Relaxed structures: amorphous Zn51Sn25In24 oxide

A learned potential made each cell by melting and quenching, and DFT then relaxed it at 0 K.

A cell of the glass, with its volume free (In10O59Sn11Zn22), relaxed in r2SCAN+rVV10:
102
Lattice="10.9285 0 0 0 10.9285 0 0 0 10.9285" pbc="T T T"
In 8.462 5.337 0.056
Sn 1.392 10.923 0.257
In 9.325 8.623 0.372
O 9.671 3.662 0.562
O 3.716 4.913 0.66
O 2.979 9.712 0.785
O 7.026 8.797 0.89
In 2.745 2.93 0.976
Zn 5.564 4.263 1.099
O 9.417 6.739 1.238
O 10.896 9.728 1.222
Sn 7.186 10.872 1.257
Zn 5.698 7.477 1.487
O 1.44 1.42 1.65
O 6.719 5.782 1.636
In 2.606 6.31 1.876
O 4.6 2.92 2.15
O 7.508 1.711 2.298
In 10.305 3.428 2.505
O 1.424 3.939 2.528
O 4.033 7.82 2.515
Zn 3.829 9.825 2.474
O 5.642 10.532 2.665
Zn 5.653 1.535 2.934
In 8.165 6.384 3.035
Zn 10.181 9.413 3.029
O 8.421 10.239 2.956
O 1.219 6.356 3.423
Zn 1.315 1.286 3.546
O 3.658 5.327 3.646
Zn 8.669 1.131 3.747
O 10.421 1.798 3.751
O 8.951 4.503 3.757
O 2.769 10.899 3.792
Zn 4.959 3.931 3.859
O 6.598 7.64 3.943
O 9.443 7.684 3.963
Zn 6.899 9.541 4.035
Zn 4.64 6.999 4.15
Sn 1.933 4.525 4.416
O 0.569 9.186 4.37
O 6.374 4.997 4.589
O 5.353 2.193 4.793
O 2.105 2.518 4.942
Sn 0.178 7.224 4.943
Zn 3.771 1.171 5.203
Sn 2.222 9.659 5.324
Sn 7.859 4.062 5.472
O 0.391 5.228 5.571
O 8.362 2.118 5.65
Zn 6.741 6.726 5.703
O 2.167 7.637 5.699
O 6.768 10.349 5.777
O 4.033 10.204 5.888
O 4.92 7.247 6.099
Zn 6.468 1.357 6.175
O 3.231 4.678 6.193
O 8.257 5.796 6.451
O 1.277 10.803 6.668
O 10.424 7.832 6.803
Zn 1.707 1.802 6.862
Zn 9.697 1.84 7.059
O 6.5 3.526 7.094
Sn 3.214 6.544 7.071
O 3.637 1.789 7.207
In 5.194 9.183 7.178
Sn 4.504 3.595 7.405
Zn 0.341 4.868 7.426
Zn 7.815 10.309 7.417
O 0.324 2.9 7.661
O 9.576 10.894 7.715
O 7.104 8.582 7.947
In 8.843 7.054 8.033
In 0.223 9.482 7.951
O 6.401 0.847 8.095
O 3.432 8.203 8.104
O 1.692 5.967 8.281
O 4.377 5.396 8.424
O 8.975 2.463 8.916
O 10.112 5.207 9.148
In 6.964 2.6 9.27
O 4.813 2.908 9.277
O 4.834 9.856 9.32
O 10.117 8.142 9.404
Sn 4.64 0.9 9.474
O 1.578 9.689 9.526
Zn 9.383 0.614 9.596
Zn 5.795 5.867 9.643
O 7.578 6.72 9.654
Sn 10.74 3.212 9.782
Zn 0.471 6.681 9.755
Zn 2.844 5.242 9.854
Zn 6.543 8.592 9.895
O 0.168 1.226 10.09
Sn 3.256 8.571 10.079
O 1.566 3.863 10.365
O 6.74 4.276 10.435
O 2.989 1.238 10.485
O 4.927 7.442 10.525
O 8.418 10.413 10.636
O 6.151 1.124 10.844
O 2.055 7.009 10.832

A cell of the glass, with its volume free (In10O56Sn10Zn21), relaxed in r2SCAN+rVV10:
97
Lattice="10.7545 0 0 0 10.7545 0 0 0 10.7545" pbc="T T T"
O 8.886 9.512 0.036
O 0.117 1.13 0.369
O 2.161 4.296 0.535
In 5.693 1.681 0.739
O 8.999 6.753 0.739
Sn 8.914 0.574 0.769
Zn 0.554 3.2 0.805
Sn 5.342 9.362 0.933
Sn 7.049 6.573 1.016
In 1.752 10.404 1.109
O 5.365 5.37 1.376
Zn 9.725 8.375 1.398
O 0.85 8.554 1.362
O 7.195 3.007 1.478
O 6.752 10.722 1.622
O 3.697 9.941 1.9
In 3.342 4.916 2.094
O 4.504 2.9 2.251
O 6.037 7.999 2.291
O 10.735 3.031 2.596
O 3.188 6.927 2.636
O 9.21 0.456 2.716
O 7.612 5.6 2.791
O 1.653 0.73 2.914
Sn 6.236 4.018 2.922
Zn 1.348 7.454 2.931
O 8.86 8.507 3.186
Zn 7.58 9.985 3.249
Zn 2.877 2.38 3.488
O 10.492 6.307 3.621
Sn 10.613 1.43 3.84
O 2.315 4.324 3.779
Sn 4.759 7.315 3.813
Zn 3.1 10.285 3.795
O 5.069 5.254 4.046
In 0.193 4.364 4.219
Sn 8.505 6.768 4.261
O 1.582 8.805 4.384
Zn 10.416 8.966 4.429
O 6.625 2.876 4.507
O 3.849 1.208 4.769
O 4.382 9.08 4.755
O 9.524 2.873 4.909
O 6.558 7.41 4.871
O 6.815 10.382 4.942
O 1.286 2.282 5.025
Zn 5.738 1.24 5.13
O 10.106 10.737 5.253
Zn 2.702 5.11 5.55
O 8.133 5.361 5.683
O 3.738 6.703 5.754
O 9.43 7.876 5.752
Zn 5.692 5.722 5.915
Sn 7.952 3.347 6.006
Zn 8.374 10.741 6.081
O 0.717 5.041 6.226
In 2.799 8.6 6.172
Sn 2.59 1.713 6.409
In 6.079 8.888 6.359
O 3.344 3.618 6.566
O 2.138 10.573 6.676
O 7.374 1.588 6.761
Zn 0.297 10.184 6.939
In 10.63 6.777 7.049
O 6.246 4.192 7.089
O 6.197 6.958 7.48
O 1.117 8.355 7.523
O 4.282 1.396 7.585
O 4.323 9.012 7.701
O 7.478 9.754 7.663
O 8.889 3.897 7.774
Sn 4.69 3.327 7.994
O 1.349 2.196 8.077
In 0.183 3.857 8.094
In 7.706 5.66 8.064
O 9.844 10.7 8.331
Zn 7.861 0.816 8.46
O 9.175 7.065 8.591
Zn 3.887 10.661 8.773
O 4.163 5.14 8.907
O 0.764 5.761 8.871
In 4.739 7.29 8.888
Zn 8.769 8.964 8.911
Zn 0.591 0.831 9.233
Zn 1.799 8.522 9.322
O 5.277 2.83 9.816
O 2.105 10.38 9.766
Zn 2.407 5.546 9.867
O 7.189 5.213 10.108
O 3.067 7.382 10.084
O 7.888 1.602 10.174
O 10.069 3.931 10.243
Zn 10.025 5.935 10.15
O 5.052 0.019 10.311
Zn 5.303 4.607 10.423
O 6.077 7.886 10.458
Zn 8.221 3.545 10.614

A cell of the glass, with its volume free (In10O56Sn10Zn21), relaxed in r2SCAN+rVV10:
97
Lattice="10.6703 0 0 0 10.6703 0 0 0 10.6703" pbc="T T T"
O 2.518 1.59 0.004
O 7.731 10.485 0.002
In 3.357 5.616 0.06
O 7.135 7.336 0.186
O 5.023 10.251 0.275
Zn 1.179 7.71 0.388
O 7.825 4.485 0.571
O 10.066 7.137 0.844
O 5.657 2.161 0.924
Zn 3.998 1.046 1.139
In 9.332 0.353 1.191
Zn 1.25 2.716 1.243
O 5.12 5.179 1.209
In 6.56 9.258 1.331
O 2.761 4.025 1.633
O 0.521 10.26 1.594
O 2.447 6.844 1.656
O 10.631 4.182 1.804
Zn 6.451 6.35 1.823
Sn 8.671 4.083 2.321
O 8.787 1.918 2.446
O 5.398 7.938 2.446
Zn 6.739 1.799 2.549
O 8.491 9.298 2.46
O 3.399 10.478 2.609
In 1.548 5.265 2.776
O 8.127 6.057 2.79
Zn 3.431 8.255 2.753
In 4.63 4.14 2.919
In 9.615 7.495 2.9
O 6.745 3.625 3.125
O 6.324 0.027 3.192
O 1.293 1.927 3.196
Sn 1.452 10.546 3.372
O 1.627 8.56 3.598
O 4.304 2.261 3.904
O 0.268 6.098 4.159
Sn 4.593 0.217 4.273
O 9.08 3.869 4.303
O 5.479 5.691 4.343
Zn 5.849 7.585 4.321
In 9.974 2.003 4.383
O 3.006 4.699 4.458
In 8.117 9.936 4.459
O 10.513 0.03 4.666
O 4.354 8.91 4.794
Zn 7.056 4.578 4.854
O 9.558 8.257 4.883
Sn 2.631 2.722 5.027
O 2.671 0.618 5.174
Zn 0.904 7.744 5.226
O 8.203 1.136 5.335
O 0.758 3.228 5.484
O 7.055 8.441 5.618
Sn 10.174 4.822 5.696
Zn 4.199 5.656 5.795
O 5.615 0.377 6.037
O 8.271 5.704 5.995
O 6.529 3.567 6.463
Sn 8.733 7.549 6.626
Zn 10.553 10.244 6.615
O 1.35 8.859 6.692
O 3.479 3.032 6.844
In 5.188 9.03 6.769
Sn 6.978 1.66 6.861
O 0.049 6.356 6.881
Zn 2.402 10.564 6.946
O 9.33 3.392 7.014
O 4.934 6.823 7.12
O 9.222 9.252 7.507
O 0.844 0.892 7.791
Zn 7.989 4.664 7.802
Zn 5.136 3.804 7.859
O 3.6 9.577 7.994
O 8.406 1.186 8.257
Zn 2.016 8.085 8.302
O 5.723 1.893 8.473
Sn 10.152 2.287 8.516
O 8.109 6.919 8.472
O 6.33 8.986 8.516
Zn 0.582 5.365 8.588
O 1.051 3.511 8.732
In 2.814 2.514 8.795
Zn 8.036 9.906 8.825
Sn 6.047 7.004 8.943
O 6.422 4.984 8.96
O 9.517 4.789 9.215
O 4.029 4.031 9.504
O 1.792 6.512 9.456
Zn 3.891 9.182 9.887
Zn 6.163 0.958 10.045
O 4.422 7.307 10.015
O 1.88 9.148 10.021
Zn 1.193 0.173 10.384
O 10.395 1.544 10.416
Sn 8.715 6.126 10.398
Zn 5.925 3.873 10.615

A cell of the glass, with its volume free (In10O58Sn11Zn21), relaxed in r2SCAN+rVV10:
100
Lattice="10.7954 0 0 0 10.7954 0 0 0 10.7954" pbc="T T T"
Sn 9.113 8.154 0.015
O 1.493 2.699 0.21
O 2.768 8.032 0.179
O 4.522 5.326 0.27
O 5.463 8.764 0.44
Zn 7.525 0.816 0.739
Sn 5.275 3.444 0.716
Zn 8.871 3.772 0.703
Zn 1.516 4.488 0.72
O 7.559 7.1 0.91
O 5.669 1.284 1.045
O 8.201 9.821 1.141
O 0.756 10.635 1.208
In 1.155 8.548 1.421
Sn 2.262 1.325 1.535
In 3.679 6.695 1.536
O 8.641 2.025 1.786
O 1.545 5.967 1.84
O 10.046 7.926 1.795
O 3.642 2.842 1.928
Sn 6.753 8.605 2.04
In 10.011 0.594 2.43
O 9.112 4.634 2.354
O 6.098 4.148 2.497
Zn 9.163 6.449 2.83
O 5.176 7.517 2.842
O 3.417 0.268 2.909
O 0.973 1.762 3.018
Zn 5.258 1.08 3.073
O 2.373 8.119 3.09
Sn 7.821 3.45 3.384
O 3.616 5.533 3.427
O 5.958 9.959 3.455
O 7.843 7.876 3.647
Zn 3.3 3.667 3.696
In 5.702 5.755 3.865
Sn 1.654 6.297 3.871
In 3.934 9.21 3.959
O 9.424 10.392 4.048
O 6.647 1.946 4.081
O 10.554 6.811 4.247
Zn 9.831 8.564 4.242
Zn 0.326 2.949 4.386
O 9.235 2.81 4.641
O 1.511 4.407 4.633
Zn 2.245 0.957 4.675
O 7.468 4.98 4.76
O 3.609 2.383 5.053
In 6.905 8.963 5.244
O 2.603 10.015 5.472
O 0.596 1.396 5.673
O 2.229 6.911 5.781
Zn 9.848 0.202 5.888
O 5.182 5.84 5.865
O 4.881 8.772 5.866
In 7.118 1.632 6.06
O 10.328 9.079 6.225
Zn 9.494 3.77 6.271
Zn 1.393 8.674 6.322
Zn 1.859 5.029 6.532
O 7.54 7.414 6.523
O 7.792 10.424 6.457
Zn 4.021 7.113 6.597
O 5.299 0.955 6.82
Sn 6.9 5.464 6.81
Sn 4.34 2.727 6.918
O 6.267 3.467 6.923
O 8.916 2.016 7.096
In 3.847 10.268 7.216
Zn 1.079 1.987 7.399
O 0.429 3.889 7.364
O 8.848 5.177 7.407
O 3.341 4.322 7.526
In 9.321 7.759 7.473
O 2.906 1.479 7.818
O 0.38 6.816 7.842
O 2.138 9.245 8.186
Zn 7.184 10.13 8.322
O 3.688 6.973 8.53
O 6.176 6.06 8.718
O 5.287 9.702 8.73
O 0.155 0.886 8.785
Sn 10.446 5.119 8.821
Sn 9.234 1.786 9.004
O 8.388 8.775 9.045
Zn 4.339 5.061 9.074
Sn 1.845 7.448 9.237
Zn 5.339 7.788 9.404
O 7.659 0.818 9.581
Zn 2.766 2.311 9.6
O 4.532 3.029 9.658
Zn 1.203 10.36 9.672
O 9.794 3.47 9.849
O 1.391 5.495 9.825
O 9.234 6.245 9.957
O 0.283 8.601 10.128
Zn 7.287 5.702 10.301
O 2.889 0.427 10.557
In 4.823 10.589 10.588
O 7.096 3.824 10.71

A cell of the glass, with its volume free (In10O56Sn10Zn21), relaxed in r2SCAN+rVV10:
97
Lattice="10.7435 0 0 0 10.7435 0 0 0 10.7435" pbc="T T T"
In 5.064 0.465 0.151
Zn 7.224 9.151 0.156
O 0.34 9.394 0.327
O 9.739 2.292 0.354
O 3.423 5.802 0.391
O 8.691 7.961 0.571
In 7.757 2.86 0.908
O 6.106 4.27 0.865
O 3.043 10.613 0.921
O 6.08 7.3 1.048
O 8.907 4.695 1.084
O 1.808 2.865 1.603
O 6.1 10.095 1.616
In 7.75 6.285 1.71
Zn 9.652 9.066 1.903
Zn 0.054 2.042 1.969
O 4.669 2.036 2.029
Zn 1.839 9.328 1.971
Zn 5.197 8.447 2.293
Zn 2.789 6.121 2.352
Sn 2.828 1.444 2.594
O 1.047 0.448 2.679
O 3.281 8.107 2.745
O 7.16 2.277 2.798
Sn 5.601 3.727 2.766
Zn 5.911 0.649 3.043
O 4.016 4.864 3.112
O 0.403 8.671 3.136
O 8.757 10.279 3.098
O 8.582 7.466 3.297
O 7.03 5.092 3.365
O 1.017 5.775 3.372
O 9.924 2.817 3.475
O 4.014 0.319 3.866
Zn 8.695 1.403 3.976
O 5.793 8.546 4.148
Sn 10.454 7.175 4.234
O 2.346 2.588 4.324
In 0.624 3.959 4.331
Zn 0.17 10.417 4.279
Sn 7.68 9.091 4.442
In 3.699 9.125 4.595
O 7.025 0.377 4.761
O 5.403 3.207 4.801
Zn 3.583 4.048 4.792
Sn 7.782 4.768 5.144
O 9.578 5.605 5.253
O 1.887 10.182 5.304
O 9.355 8.663 5.496
O 9.868 0.613 5.623
Zn 2.834 1.097 5.614
O 8.07 2.878 5.706
O 0.918 7.351 5.833
Sn 6.289 1.816 5.891
O 3.427 5.142 6.276
O 0.341 3.83 6.431
O 6.754 5.677 6.503
O 4.81 0.622 6.607
Zn 9.919 2.322 6.613
Zn 2.668 6.828 6.634
O 3.595 8.498 6.573
Zn 1.337 9.08 6.718
O 7.064 9.088 6.788
Zn 10.48 6.132 7.075
In 8.969 10.047 7.135
O 2.617 2.208 7.173
Zn 5.085 5.293 7.427
Zn 7.348 7.2 7.594
O 6.063 2.632 7.707
In 2.029 4.132 7.695
In 5.136 9.359 7.733
O 9.01 1.306 8.017
O 1.496 6.136 8.064
O 9.196 7.128 8.165
Sn 4.22 1.944 8.26
O 5.478 7.049 8.353
O 0.609 9.232 8.438
O 4.057 4.156 8.64
Zn 7.653 2.559 8.785
O 3.713 10.713 8.822
O 8.748 4.119 8.852
O 8.785 9.701 9.322
O 1.138 0.992 9.611
O 1.134 3.943 9.655
Sn 10.042 8.101 9.73
In 9.869 0.665 9.832
O 5.68 9.371 9.795
Sn 2.074 9.998 9.844
Zn 1.952 6.299 9.959
O 2.798 8.158 9.978
O 3.983 2.205 10.244
Sn 10.067 4.512 10.219
O 6.951 1.475 10.309
In 4.71 7.366 10.25
Zn 2.008 2.454 10.508
O 0.076 6.392 10.496
Zn 4.451 4.181 10.575

A cell of the glass, with its volume free (In10O59Sn11Zn22), relaxed in r2SCAN+rVV10:
102
Lattice="10.8173 0 0 0 10.8173 0 0 0 10.8173" pbc="T T T"
O 9.347 8.067 0.121
In 0.797 1.066 0.191
O 0.209 3.072 0.211
Zn 3.03 8.948 0.3
Zn 6.841 1.428 0.459
In 8.93 10.228 0.515
Sn 1.843 4.33 0.649
O 3.951 4.827 0.642
Zn 7.571 7.685 0.589
Zn 0.366 7.762 0.714
O 6.725 5.999 0.785
Sn 7.888 4.406 1.188
In 3.95 1.225 1.275
O 4.07 7.373 1.372
O 1.021 6.083 1.505
O 10.616 10.53 1.544
O 8.478 1.376 1.696
O 1.649 8.73 1.729
Zn 5.568 8.741 1.785
O 4.14 10.023 1.806
O 1.945 0.908 1.941
O 7.603 9.273 1.988
O 5.893 1.205 2.343
In 5.06 5.74 2.395
O 1.445 3.852 2.634
O 6.382 4.155 2.631
O 9.27 4.262 2.561
Zn 2.427 7.235 2.722
O 3.836 2.633 2.91
Zn 7.485 0.281 3.053
Zn 0.068 5.198 3.052
Sn 0.901 10.039 3.146
Zn 9.337 2.391 3.245
O 6.107 7.447 3.307
Sn 1.974 2.167 3.522
Zn 7.858 8.289 3.733
Zn 4.203 10.519 3.681
Sn 5.683 2.683 3.801
O 3.575 6.167 3.888
O 0.098 1.419 4.09
O 10.104 9.282 4.199
O 2.365 0.195 4.317
O 7.598 2.203 4.408
O 1.704 8.446 4.366
O 7.361 10.079 4.734
O 0.601 5.883 4.828
Zn 4.793 7.477 4.784
O 4.935 1.125 5.056
Zn 2.602 5.07 5.135
O 4.78 3.894 5.225
O 8.758 7.215 5.191
O 4.525 9.348 5.219
O 2.073 2.967 5.414
O 9.839 3.359 5.528
Sn 0.116 7.789 5.569
Zn 9.088 10.153 5.699
Zn 2.662 9.675 5.867
Zn 3.912 2.409 6.143
Sn 0.428 1.867 6.209
Sn 5.952 10.533 6.221
Sn 8.092 2.656 6.338
Zn 10.63 4.809 6.385
O 5.662 6.846 6.369
O 9.501 0.95 6.657
Sn 7.501 7.394 6.713
O 7.186 4.399 6.759
Zn 5.217 5.013 6.78
O 1.762 8.38 7.017
O 9.964 8.924 6.998
O 1.666 0.437 7.125
O 2.945 5.475 7.05
O 6.899 1.243 7.161
O 7.127 9.246 7.334
O 0.059 6.311 7.474
O 0.569 3.239 7.723
O 4.73 10.306 7.842
O 3.776 2.657 8.044
Zn 2.303 3.91 8.153
Sn 2.039 6.833 8.328
O 8.676 2.849 8.394
In 0.593 9.779 8.377
O 7.894 6.625 8.463
Zn 8.508 0.85 8.556
In 3.426 0.735 8.775
In 7.443 4.529 8.859
O 5.347 5.029 8.887
Zn 6.128 9.682 9.112
In 9.772 6.783 9.261
Zn 10.252 3.428 9.356
O 3.406 7.768 9.438
O 0.704 7.918 9.537
O 10.198 0.227 9.577
O 1.743 5.164 9.571
O 7.469 0.037 9.994
In 4.676 3.373 10.022
O 2.151 10.475 9.983
O 4.994 1.268 10.285
O 9.08 4.984 10.26
In 4.856 6.595 10.294
O 6 8.382 10.492
O 2.754 2.579 10.71
O 6.842 3.324 10.657
